Relaxed structures from a DFT study of the reaction AlCH3(g) → AlCH3* (adsorption of a growth species) on clean GaN(10-10)

They can include metastable forms and reference structures, such as a clean host or a free molecule. Learned potentials proposed many of the starting structures, and made any amorphous part.

A slab (AlCGa48H19N48), relaxed in r2SCAN+rVV10 with the first 48 atoms held:
117
Lattice="12.7076 0 0 0 10.3482 0 0 0 25" pbc="T T F"
H 0 4.658 6
H 3.177 4.658 6
H 6.354 4.658 6
H 9.531 4.658 6
H 0 9.832 6
H 3.177 9.832 6
H 6.354 9.832 6
H 9.531 9.832 6
H 0 2.281 6.529
H 3.177 2.281 6.529
H 6.354 2.281 6.529
H 9.531 2.281 6.529
H 0 7.455 6.529
H 3.177 7.455 6.529
H 6.354 7.455 6.529
H 9.531 7.455 6.529
Ga 0 0 7.483
Ga 3.177 0 7.483
Ga 6.354 0 7.483
Ga 9.531 0 7.483
N 0 1.949 7.483
N 3.177 1.949 7.483
N 6.354 1.949 7.483
N 9.531 1.949 7.483
Ga 0 5.174 7.483
Ga 3.177 5.174 7.483
Ga 6.354 5.174 7.483
Ga 9.531 5.174 7.483
N 0 7.123 7.483
N 3.177 7.123 7.483
N 6.354 7.123 7.483
N 9.531 7.123 7.483
Ga 1.589 2.587 8.4
Ga 4.765 2.587 8.4
Ga 7.942 2.587 8.4
Ga 11.119 2.587 8.4
N 1.589 4.536 8.4
N 4.765 4.536 8.4
N 7.942 4.536 8.4
N 11.119 4.536 8.4
Ga 1.589 7.761 8.4
Ga 4.765 7.761 8.4
Ga 7.942 7.761 8.4
Ga 11.119 7.761 8.4
N 1.589 9.71 8.4
N 4.765 9.71 8.4
N 7.942 9.71 8.4
N 11.119 9.71 8.4
N 1.604 1.937 10.244
N 4.746 1.921 10.197
N 7.961 1.922 10.197
N 11.107 1.937 10.243
Ga 4.737 5.14 10.216
Ga 7.97 5.14 10.215
N 1.591 7.091 10.226
N 4.756 7.098 10.216
N 7.952 7.097 10.216
N 11.116 7.091 10.227
Ga 4.755 10.314 10.238
Ga 7.952 10.315 10.237
Ga 1.597 5.121 10.269
Ga 11.111 5.122 10.269
Ga 1.591 10.317 10.25
Ga 11.118 10.315 10.25
N 6.355 4.497 11.048
Ga 6.351 2.546 11.068
Ga 0.002 2.583 11.125
Ga 0 7.758 11.114
Ga 3.173 7.765 11.117
Ga 6.354 7.785 11.064
Ga 9.534 7.763 11.117
N 6.354 9.695 11.124
Ga 3.214 2.579 11.171
Ga 9.498 2.58 11.16
N -0.001 4.522 11.187
N 3.204 4.522 11.215
N 9.502 4.523 11.219
N 0 9.697 11.166
N 3.177 9.702 11.174
N 9.531 9.701 11.173
N 6.349 1.881 12.84
Ga 6.349 5.163 12.807
N 6.357 7.091 12.936
N 0.002 1.913 13.025
N 0 7.074 13.012
N 3.185 7.062 13.013
N 9.518 7.061 13.018
Ga 6.352 10.315 13.033
N 3.244 1.937 13.075
N 9.473 1.935 13.067
Ga 0 5.125 13.116
Ga 3.227 5.112 13.144
Ga 0.001 10.308 13.093
Ga 3.187 10.33 13.106
Ga 9.523 10.326 13.101
Ga 9.478 5.112 13.15
Ga 1.595 7.897 13.641
Ga 4.773 7.904 13.615
Ga 7.934 7.911 13.617
Ga 11.113 7.896 13.641
Ga 1.615 2.712 13.666
Ga 11.1 2.714 13.663
Ga 7.809 2.574 13.878
N 1.611 4.51 13.916
N 4.911 4.545 13.942
N 11.095 4.511 13.918
N 1.594 9.689 13.888
N 4.782 9.687 13.873
N 7.926 9.695 13.875
N 11.114 9.689 13.887
Ga 4.905 2.558 13.951
N 7.787 4.528 13.957
Al 6.326 4.358 15.267
H 6.346 6.445 16.706
C 6.343 5.369 16.923
H 5.463 5.169 17.538
H 7.228 5.163 17.529

A slab (AlCGa48H19N48), relaxed in r2SCAN+rVV10 with the first 48 atoms held:
117
Lattice="12.7076 0 0 0 10.3482 0 0 0 25" pbc="T T F"
H 0 4.658 6
H 3.177 4.658 6
H 6.354 4.658 6
H 9.531 4.658 6
H 0 9.832 6
H 3.177 9.832 6
H 6.354 9.832 6
H 9.531 9.832 6
H 0 2.281 6.529
H 3.177 2.281 6.529
H 6.354 2.281 6.529
H 9.531 2.281 6.529
H 0 7.455 6.529
H 3.177 7.455 6.529
H 6.354 7.455 6.529
H 9.531 7.455 6.529
Ga 0 0 7.483
Ga 3.177 0 7.483
Ga 6.354 0 7.483
Ga 9.531 0 7.483
N 0 1.949 7.483
N 3.177 1.949 7.483
N 6.354 1.949 7.483
N 9.531 1.949 7.483
Ga 0 5.174 7.483
Ga 3.177 5.174 7.483
Ga 6.354 5.174 7.483
Ga 9.531 5.174 7.483
N 0 7.123 7.483
N 3.177 7.123 7.483
N 6.354 7.123 7.483
N 9.531 7.123 7.483
Ga 1.589 2.587 8.4
Ga 4.765 2.587 8.4
Ga 7.942 2.587 8.4
Ga 11.119 2.587 8.4
N 1.589 4.536 8.4
N 4.765 4.536 8.4
N 7.942 4.536 8.4
N 11.119 4.536 8.4
Ga 1.589 7.761 8.4
Ga 4.765 7.761 8.4
Ga 7.942 7.761 8.4
Ga 11.119 7.761 8.4
N 1.589 9.71 8.4
N 4.765 9.71 8.4
N 7.942 9.71 8.4
N 11.119 9.71 8.4
N 1.587 1.922 10.222
N 4.765 1.921 10.217
N 7.944 1.922 10.221
N 11.119 1.925 10.223
Ga 1.586 5.145 10.24
Ga 4.765 5.149 10.228
Ga 7.945 5.145 10.24
N 1.599 7.103 10.22
N 4.765 7.099 10.213
N 7.932 7.103 10.22
N 11.119 7.097 10.221
Ga 1.591 10.3 10.248
Ga 4.765 10.301 10.244
Ga 7.94 10.3 10.248
Ga 11.119 10.303 10.246
Ga 11.119 5.135 10.251
Ga 0 2.588 11.106
Ga 3.178 2.564 11.101
Ga 6.353 2.563 11.101
Ga 9.53 2.588 11.106
Ga 0.006 7.756 11.107
Ga 3.203 7.773 11.144
Ga 6.328 7.773 11.143
Ga 9.525 7.756 11.107
N 0.006 4.524 11.175
N 3.191 4.504 11.158
N 6.34 4.504 11.157
N 9.524 4.524 11.175
N -0.001 9.694 11.161
N 3.18 9.709 11.163
N 6.351 9.709 11.163
N 9.531 9.694 11.162
N 0.004 1.907 12.998
N 3.187 1.902 13.007
N 6.344 1.902 13.007
N 9.527 1.907 12.998
Ga 3.126 5.179 12.996
Ga 6.406 5.178 12.993
N 3.181 7.094 12.973
N 6.351 7.093 12.972
N 9.536 7.079 13.002
N 12.702 7.078 13.002
Ga 0 5.138 13.103
Ga 9.531 5.138 13.103
Ga 0.007 10.302 13.084
Ga 3.217 10.254 13.105
Ga 6.314 10.254 13.105
Ga 9.524 10.302 13.084
Ga 1.592 2.718 13.633
Ga 4.765 2.689 13.646
Ga 7.939 2.718 13.634
Ga 11.119 2.719 13.636
Ga 1.602 7.897 13.618
Ga 7.928 7.897 13.617
Ga 11.119 7.908 13.635
N 1.611 4.515 13.908
N 7.919 4.515 13.908
N 11.119 4.509 13.905
N 4.765 9.63 13.923
N 1.592 9.689 13.885
N 7.939 9.689 13.885
N 11.119 9.7 13.888
N 4.766 4.534 13.956
Ga 4.765 7.759 14.118
Al 4.777 5.619 15.484
H 4.888 3.694 17.19
C 4.803 4.783 17.242
H 3.891 5.018 17.798
H 5.639 5.154 17.842

A slab (AlCGa48H19N48), relaxed in r2SCAN+rVV10 with the first 48 atoms held:
117
Lattice="12.7076 0 0 0 10.3482 0 0 0 25" pbc="T T F"
H 0 4.658 6
H 3.177 4.658 6
H 6.354 4.658 6
H 9.531 4.658 6
H 0 9.832 6
H 3.177 9.832 6
H 6.354 9.832 6
H 9.531 9.832 6
H 0 2.281 6.529
H 3.177 2.281 6.529
H 6.354 2.281 6.529
H 9.531 2.281 6.529
H 0 7.455 6.529
H 3.177 7.455 6.529
H 6.354 7.455 6.529
H 9.531 7.455 6.529
Ga 0 0 7.483
Ga 3.177 0 7.483
Ga 6.354 0 7.483
Ga 9.531 0 7.483
N 0 1.949 7.483
N 3.177 1.949 7.483
N 6.354 1.949 7.483
N 9.531 1.949 7.483
Ga 0 5.174 7.483
Ga 3.177 5.174 7.483
Ga 6.354 5.174 7.483
Ga 9.531 5.174 7.483
N 0 7.123 7.483
N 3.177 7.123 7.483
N 6.354 7.123 7.483
N 9.531 7.123 7.483
Ga 1.589 2.587 8.4
Ga 4.765 2.587 8.4
Ga 7.942 2.587 8.4
Ga 11.119 2.587 8.4
N 1.589 4.536 8.4
N 4.765 4.536 8.4
N 7.942 4.536 8.4
N 11.119 4.536 8.4
Ga 1.589 7.761 8.4
Ga 4.765 7.761 8.4
Ga 7.942 7.761 8.4
Ga 11.119 7.761 8.4
N 1.589 9.71 8.4
N 4.765 9.71 8.4
N 7.942 9.71 8.4
N 11.119 9.71 8.4
N 1.588 1.932 10.234
N 4.752 1.925 10.202
N 7.961 1.92 10.199
N 11.097 1.938 10.244
Ga 4.744 5.139 10.217
Ga 7.972 5.139 10.219
N 1.593 7.092 10.228
N 4.757 7.096 10.215
N 7.95 7.099 10.217
N 11.12 7.091 10.223
Ga 1.585 10.309 10.248
Ga 4.758 10.315 10.237
Ga 7.954 10.313 10.24
Ga 1.598 5.125 10.27
Ga 11.113 5.121 10.266
Ga 11.114 10.32 10.25
Ga 6.374 2.545 11.082
Ga 3.188 2.583 11.121
Ga 12.694 2.583 11.123
N 6.351 4.496 11.057
Ga -0.001 7.758 11.114
Ga 3.177 7.757 11.117
Ga 6.352 7.788 11.067
Ga 9.538 7.77 11.114
N 6.353 9.699 11.128
Ga 9.486 2.577 11.192
N 0.006 4.522 11.186
N 3.211 4.524 11.228
N 9.511 4.521 11.204
N 3.176 9.695 11.168
N 9.532 9.706 11.174
N 12.706 9.697 11.165
Ga 6.382 5.168 12.819
N 6.377 1.885 12.873
N 6.332 7.095 12.937
N 3.193 1.926 13.024
N 12.697 1.913 13.021
N 0.004 7.075 13.01
N 3.198 7.059 13.029
N 9.537 7.07 12.998
Ga 6.362 10.315 13.043
N 9.45 1.939 13.086
Ga 0.004 5.127 13.115
Ga 9.496 5.118 13.125
Ga 3.178 10.316 13.088
Ga 9.517 10.335 13.114
Ga 12.703 10.309 13.092
Ga 3.239 5.116 13.17
Ga 1.595 7.893 13.644
Ga 4.775 7.93 13.625
Ga 7.939 7.882 13.61
Ga 11.116 7.903 13.639
Ga 4.848 2.622 13.655
Ga 1.585 2.721 13.654
Ga 11.077 2.71 13.668
N 1.62 4.514 13.926
N 11.107 4.51 13.908
N 7.832 4.61 13.907
N 1.592 9.686 13.883
N 4.775 9.714 13.882
N 7.926 9.665 13.868
N 11.114 9.693 13.893
N 4.95 4.474 14.002
Ga 7.82 2.52 14.131
Al 6.553 4.355 15.284
H 6.276 6.451 16.696
C 6.366 5.381 16.922
H 5.473 5.099 17.485
H 7.227 5.263 17.584

A slab (AlCGa48H19N48), relaxed in r2SCAN+rVV10 with the first 48 atoms held:
117
Lattice="12.7076 0 0 0 10.3482 0 0 0 25" pbc="T T F"
H 0 4.658 6
H 3.177 4.658 6
H 6.354 4.658 6
H 9.531 4.658 6
H 0 9.832 6
H 3.177 9.832 6
H 6.354 9.832 6
H 9.531 9.832 6
H 0 2.281 6.529
H 3.177 2.281 6.529
H 6.354 2.281 6.529
H 9.531 2.281 6.529
H 0 7.455 6.529
H 3.177 7.455 6.529
H 6.354 7.455 6.529
H 9.531 7.455 6.529
Ga 0 0 7.483
Ga 3.177 0 7.483
Ga 6.354 0 7.483
Ga 9.531 0 7.483
N 0 1.949 7.483
N 3.177 1.949 7.483
N 6.354 1.949 7.483
N 9.531 1.949 7.483
Ga 0 5.174 7.483
Ga 3.177 5.174 7.483
Ga 6.354 5.174 7.483
Ga 9.531 5.174 7.483
N 0 7.123 7.483
N 3.177 7.123 7.483
N 6.354 7.123 7.483
N 9.531 7.123 7.483
Ga 1.589 2.587 8.4
Ga 4.765 2.587 8.4
Ga 7.942 2.587 8.4
Ga 11.119 2.587 8.4
N 1.589 4.536 8.4
N 4.765 4.536 8.4
N 7.942 4.536 8.4
N 11.119 4.536 8.4
Ga 1.589 7.761 8.4
Ga 4.765 7.761 8.4
Ga 7.942 7.761 8.4
Ga 11.119 7.761 8.4
N 1.589 9.71 8.4
N 4.765 9.71 8.4
N 7.942 9.71 8.4
N 11.119 9.71 8.4
N 1.598 1.932 10.225
N 4.765 1.923 10.211
N 7.932 1.932 10.225
N 11.119 1.926 10.223
Ga 1.588 5.127 10.245
Ga 4.766 5.136 10.235
Ga 7.943 5.127 10.245
N 1.586 7.093 10.218
N 4.766 7.098 10.218
N 7.944 7.093 10.218
N 11.119 7.095 10.222
Ga 1.587 10.317 10.242
Ga 4.765 10.312 10.241
Ga 7.943 10.317 10.242
Ga 11.119 10.308 10.246
Ga 11.119 5.13 10.253
Ga 0.006 2.584 11.109
Ga 3.205 2.573 11.142
Ga 6.326 2.573 11.143
Ga 9.524 2.584 11.108
Ga 0 7.759 11.107
Ga 3.173 7.769 11.094
Ga 6.358 7.769 11.094
Ga 9.531 7.759 11.107
N 0.004 4.521 11.175
N 3.187 4.517 11.161
N 6.344 4.517 11.162
N 9.527 4.521 11.175
N 0.001 9.696 11.163
N 3.175 9.698 11.151
N 6.356 9.698 11.152
N 9.53 9.696 11.163
N 0.004 1.909 13.002
N 3.202 1.905 12.991
N 6.33 1.905 12.992
N 9.527 1.909 13.002
Ga 3.169 5.137 13.029
Ga 6.362 5.137 13.03
N 0.001 7.072 13
N 3.166 7.085 12.978
N 6.365 7.085 12.978
N 9.53 7.072 13
Ga 0.008 5.124 13.105
Ga 9.523 5.124 13.104
Ga -0.001 10.309 13.087
Ga 3.168 10.31 13.07
Ga 6.363 10.31 13.07
Ga 9.532 10.31 13.087
Ga 1.616 2.706 13.628
Ga 7.916 2.706 13.629
Ga 11.119 2.723 13.637
Ga 1.586 7.906 13.627
Ga 4.766 7.897 13.607
Ga 7.946 7.906 13.627
Ga 11.119 7.897 13.633
N 1.615 4.505 13.907
N 7.917 4.506 13.907
N 11.119 4.514 13.905
N 4.765 4.607 13.906
N 1.587 9.693 13.893
N 4.765 9.686 13.862
N 7.944 9.693 13.893
N 11.119 9.687 13.89
Ga 4.765 2.422 14.059
Al 4.755 4.162 15.664
C 4.744 5.296 17.237
H 5.633 5.935 17.239
H 3.869 5.954 17.207
H 4.721 4.752 18.182
